Relaxed crystal structures

CeSbS (P4/nmm), relaxed in r2SCAN+rVV10:
{"group": "P4/nmm", "origin": 2, "cell": {"a": 4.149, "c": 8.875}, "sites": [["Ce", "2c", 0.25, 0.25, 0.3072], ["Sb", "2a", 0.75, 0.25, 0], ["S", "2c", 0.25, 0.25, 0.6293]]}

LaSbS (P4/nmm), no spin, relaxed in r2SCAN+rVV10:
{"group": "P4/nmm", "origin": 2, "cell": {"a": 4.176, "c": 9.041}, "sites": [["La", "2c", 0.25, 0.25, 0.3067], ["Sb", "2a", 0.75, 0.25, 0], ["S", "2c", 0.25, 0.25, 0.6285]]}

LaSb (Fm-3m), no spin, relaxed in r2SCAN+rVV10:
{"group": "Fm-3m", "cell": {"a": 6.532}, "sites": [["La", "4a", 0, 0, 0], ["Sb", "4b", 0.5, 0.5, 0.5]]}

La3Sb2P (P-3m1), no spin, relaxed in r2SCAN+rVV10:
{"group": "P-3m1", "cell": {"a": 4.488, "c": 11.098}, "sites": [["La", "1a", 0, 0, 0], ["La", "2d", "1/3", "2/3", 0.3505], ["Sb", "2d", "1/3", "2/3", 0.8256], ["P", "1b", 0, 0, 0.5]]}

LaS (Fm-3m), no spin, relaxed in r2SCAN+rVV10:
{"group": "Fm-3m", "cell": {"a": 5.866}, "sites": [["La", "4a", 0, 0, 0], ["S", "4b", 0.5, 0.5, 0.5]]}
